Relaxed structures: I4/mmm Ba2ZnN2(001) on Pm-3m BaSnO3(100)

5 cells of Ba2ZnN2(001) on 5 of BaSnO3(100), with [210] along [012]; the film is strained by −0.5% and −0.5% in the plane and +0.7% along its normal. The learned potential PET-MAD placed the film on the substrate, for up to three pairs of terminations. DFT then relaxed up to 6 Å on each side of the interface, with the rest of the substrate held and the rest of the film rigid, and the same atoms of each slab alone.

The interface (65 Ba, 40 N, 75 O, 25 Sn and 20 Zn atoms), relaxed in r2SCAN+rVV10:
225
Lattice="4.1233 8.2465 0 -8.2465 4.1233 0 0 0 57.6" pbc="T T F"
O -2.065 2.06 6.8
O -6.188 6.183 6.8
O -2.065 6.183 6.8
O 2.059 6.183 6.8
O -2.065 10.307 6.8
Ba -8.245 4.122 6.925
Ba -4.122 4.122 6.925
Ba 0.001 4.122 6.925
Ba -4.122 8.245 6.925
Ba 0.001 8.245 6.925
Sn -2.063 2.059 8.839
Sn -6.186 6.183 8.839
Sn -2.063 6.183 8.839
Sn 2.061 6.183 8.839
Sn -2.063 10.306 8.839
O 0 2.06 8.861
O -6.184 4.122 8.861
O -2.061 4.122 8.861
O -4.123 6.183 8.861
O 0 6.183 8.861
O -6.184 8.245 8.861
O -2.061 8.245 8.861
O 2.062 8.245 8.861
O -4.123 10.307 8.861
O 0 10.307 8.861
O -2.063 2.062 10.91
Ba -4.126 4.12 10.939
Ba -0.003 4.12 10.939
O -6.186 6.185 10.91
O -2.063 6.185 10.91
O 2.061 6.185 10.91
Ba -4.126 8.244 10.939
Ba -0.002 8.244 10.939
Ba 4.121 8.244 10.939
O -2.063 10.309 10.91
O -4.123 2.062 12.973
Sn -2.062 2.062 12.973
O 0 2.062 12.973
O -6.185 4.123 12.973
O -2.062 4.123 12.973
O 2.062 4.123 12.973
Sn -6.185 6.185 12.973
O -4.123 6.185 12.973
Sn -2.062 6.185 12.973
O 0 6.185 12.973
Sn 2.062 6.185 12.973
O -2.062 8.247 12.973
O 2.062 8.246 12.973
O -4.123 10.308 12.973
Sn -2.062 10.308 12.973
Ba 0 0 15.035
O -2.062 2.062 15.035
Ba -4.123 4.123 15.035
Ba 0 4.123 15.035
O -6.185 6.185 15.035
O -2.062 6.185 15.035
O 2.062 6.185 15.035
Ba -4.123 8.246 15.035
Ba 0 8.246 15.035
O -2.062 10.308 15.035
O -4.123 2.062 17.097
Sn -2.062 2.062 17.097
O 0 2.062 17.097
O -6.185 4.123 17.097
O -2.062 4.123 17.097
O 2.062 4.123 17.097
Sn -6.185 6.185 17.097
O -4.123 6.185 17.097
Sn -2.062 6.185 17.097
O 0 6.185 17.097
Sn 2.062 6.185 17.097
O -2.062 8.247 17.097
O 2.062 8.246 17.097
O -4.123 10.308 17.097
Sn -2.062 10.308 17.097
Ba 0 0 19.158
O -2.062 2.062 19.158
Ba -4.123 4.123 19.158
Ba 0 4.123 19.158
O -6.185 6.185 19.158
O -2.062 6.185 19.158
O 2.062 6.185 19.158
Ba -4.123 8.246 19.158
Ba 0 8.246 19.158
O -2.062 10.308 19.158
O -4.12 2.061 21.216
Sn -2.056 2.072 21.225
O 0.007 2.063 21.222
O -6.185 4.114 21.225
O -2.059 4.127 21.197
O 2.062 4.125 21.221
Sn -6.18 6.18 21.229
O -4.125 6.18 21.198
Sn -2.063 6.186 21.193
O -0.001 6.19 21.206
Sn 2.055 6.189 21.238
O -2.066 8.245 21.196
O 2.063 8.253 21.231
O -4.13 10.308 21.232
Sn -2.063 10.298 21.221
Ba -4.149 4.104 23.233
O -2.072 6.187 23.228
Ba -4.165 8.272 23.246
Ba 0.038 8.254 23.246
O -2.055 2.111 23.288
Ba 0.036 4.11 23.253
O -6.149 6.189 23.3
O 2.017 6.176 23.322
Ba 4.118 8.245 23.265
O -2.046 10.264 23.282
Sn -2.08 6.178 25.228
O 2.068 8.263 25.248
O -4.093 10.288 25.248
O 0 2.088 25.283
O -6.183 4.132 25.271
O -6.179 8.239 25.289
O 0.003 10.298 25.253
Sn -2.047 2.07 25.385
O -2.081 4.161 25.351
Sn -6.194 6.201 25.422
O -4.09 6.192 25.376
O -0.072 6.183 25.39
O -2.056 8.192 25.375
Sn -2.057 10.289 25.36
Sn 2.075 6.185 25.475
Ba -4.213 4.043 27.177
Ba -0.042 4.196 27.235
Ba -4.098 8.252 27.214
Ba 0.09 8.298 27.198
Ba -4.084 12.341 27.167
N -2.142 2.096 27.509
N -1.99 10.296 27.476
N -6.224 6.124 27.567
N 2.108 6.213 27.587
N -2.187 6.055 28.186
Zn -1.58 1.71 29.187
Zn -6.177 6.982 29.177
Zn -2.439 10.225 29.211
Zn -1.062 6.674 29.527
Zn -3.058 5.129 29.593
Ba 2.363 6.472 30.324
N -1.188 1.265 30.897
N -6.178 7.676 30.857
N -2.829 10.221 30.967
N -3.734 4.438 31.094
N -0.244 7.046 31.063
Ba -6.628 4.726 31.24
Ba 0.077 9.825 31.267
Ba -0.63 3.986 31.359
Ba -3.485 7.596 31.375
Ba -1.217 1.158 33.704
Ba -3.691 4.457 33.704
Ba -0.392 6.931 33.704
Ba -6.165 7.755 33.704
Ba -2.866 10.229 33.704
N -0.806 4.042 33.9
N -6.578 4.867 33.9
N 2.493 6.516 33.9
N -3.28 7.341 33.9
N 0.019 9.815 33.9
Zn -0.805 4.044 35.725
Zn -6.578 4.869 35.725
Zn 2.493 6.518 35.725
Zn -3.279 7.343 35.725
Zn 0.02 9.817 35.725
N -0.805 4.043 37.551
N -6.577 4.868 37.551
N 2.494 6.517 37.551
N -3.278 7.342 37.551
N 0.02 9.816 37.551
Ba -1.217 1.159 37.746
Ba -3.69 4.457 37.746
Ba -0.392 6.931 37.746
Ba -6.164 7.756 37.746
Ba -2.866 10.23 37.746
Ba -0.805 4.044 40.203
Ba -6.577 4.869 40.203
Ba 2.494 6.518 40.203
Ba -3.279 7.343 40.203
Ba 0.02 9.817 40.203
N -1.218 1.156 40.398
N -3.692 4.455 40.398
N -0.393 6.928 40.398
N -6.166 7.753 40.398
N -2.867 10.227 40.398
Zn -1.218 1.158 42.224
Zn -3.692 4.457 42.224
Zn -0.393 6.93 42.224
Zn -6.165 7.755 42.224
Zn -2.867 10.229 42.224
N -1.217 1.157 44.05
N -3.691 4.456 44.05
N -0.392 6.93 44.05
N -6.165 7.754 44.05
N -2.866 10.228 44.05
Ba -0.804 4.045 44.245
Ba -6.577 4.87 44.245
Ba 2.494 6.519 44.245
Ba -3.278 7.343 44.245
Ba 0.021 9.817 44.245
Ba -1.218 1.157 46.684
Ba -3.692 4.455 46.684
Ba -0.393 6.929 46.684
Ba -6.166 7.754 46.684
Ba -2.867 10.228 46.684
N -0.811 4.045 46.834
N -6.583 4.869 46.834
N 2.488 6.519 46.834
N -3.285 7.343 46.834
N 0.014 9.817 46.834
Zn -0.799 4.04 48.651
Zn -6.572 4.865 48.651
Zn 2.5 6.514 48.651
Zn -3.273 7.339 48.651
Zn 0.026 9.813 48.651
N -0.786 4.034 50.456
N -6.558 4.859 50.456
N 2.513 6.508 50.456
N -3.26 7.333 50.456
N 0.039 9.807 50.456
Ba -1.198 1.154 50.855
Ba -3.672 4.452 50.855
Ba -0.373 6.926 50.855
Ba -6.146 7.751 50.855
Ba -2.847 10.225 50.855

The strained slab of I4/mmm Ba2ZnN2(001) alone (40 Ba, 40 N and 20 Zn atoms), relaxed in r2SCAN+rVV10:
100
Lattice="4.1233 8.2465 0 -8.2465 4.1233 0 0 0 38.4" pbc="T T F"
Ba -0.923 3.968 7.38
Ba -6.697 4.793 7.381
Ba 2.375 6.441 7.38
Ba -3.397 7.266 7.38
Ba -0.1 9.741 7.381
N -1.592 0.894 7.711
N -4.069 4.195 7.711
N -0.768 6.668 7.71
N -6.542 7.495 7.71
N -3.241 9.966 7.71
Zn -1.316 1.087 9.494
Zn -3.79 4.385 9.494
Zn -0.491 6.859 9.494
Zn -6.263 7.684 9.494
Zn -2.965 10.158 9.494
N -1.165 1.189 11.303
N -3.638 4.488 11.303
N -0.34 6.962 11.303
N -6.112 7.786 11.303
N -2.814 10.26 11.303
Ba -0.816 4.029 11.485
Ba -6.589 4.854 11.485
Ba 2.483 6.503 11.485
Ba -3.29 7.328 11.485
Ba 0.009 9.802 11.485
Ba -1.211 1.153 13.929
Ba -3.685 4.451 13.929
Ba -0.386 6.925 13.929
Ba -6.159 7.75 13.929
Ba -2.86 10.224 13.929
N -0.8 4.037 14.125
N -6.572 4.862 14.125
N 2.499 6.511 14.125
N -3.274 7.336 14.125
N 0.025 9.81 14.125
Zn -0.799 4.039 15.95
Zn -6.572 4.864 15.95
Zn 2.499 6.513 15.95
Zn -3.273 7.338 15.95
Zn 0.025 9.812 15.95
N -0.799 4.038 17.776
N -6.571 4.863 17.776
N 2.5 6.512 17.776
N -3.272 7.337 17.776
N 0.026 9.811 17.776
Ba -1.211 1.153 17.971
Ba -3.684 4.452 17.971
Ba -0.386 6.926 17.971
Ba -6.159 7.751 17.971
Ba -2.86 10.225 17.971
Ba -0.799 4.039 20.428
Ba -6.571 4.864 20.428
Ba 2.5 6.513 20.428
Ba -3.273 7.338 20.428
Ba 0.026 9.812 20.428
N -1.212 1.151 20.624
N -3.686 4.449 20.624
N -0.387 6.923 20.624
N -6.16 7.748 20.624
N -2.861 10.222 20.624
Zn -1.212 1.153 22.449
Zn -3.686 4.451 22.449
Zn -0.387 6.925 22.449
Zn -6.16 7.75 22.449
Zn -2.861 10.224 22.449
N -1.211 1.152 24.275
N -3.685 4.451 24.275
N -0.386 6.925 24.275
N -6.159 7.749 24.275
N -2.86 10.223 24.275
Ba -0.798 4.04 24.47
Ba -6.571 4.864 24.47
Ba 2.5 6.514 24.47
Ba -3.272 7.338 24.47
Ba 0.026 9.812 24.47
Ba -1.212 1.151 26.909
Ba -3.686 4.45 26.909
Ba -0.387 6.924 26.909
Ba -6.16 7.748 26.909
Ba -2.861 10.223 26.909
N -0.805 4.04 27.059
N -6.578 4.864 27.059
N 2.494 6.513 27.059
N -3.279 7.338 27.059
N 0.02 9.812 27.059
Zn -0.793 4.035 28.876
Zn -6.566 4.859 28.876
Zn 2.506 6.509 28.876
Zn -3.267 7.334 28.876
Zn 0.032 9.807 28.876
N -0.78 4.029 30.681
N -6.552 4.854 30.681
N 2.519 6.503 30.681
N -3.254 7.327 30.681
N 0.045 9.801 30.681
Ba -1.192 1.149 31.08
Ba -3.666 4.447 31.08
Ba -0.367 6.921 31.08
Ba -6.14 7.746 31.08
Ba -2.841 10.22 31.08
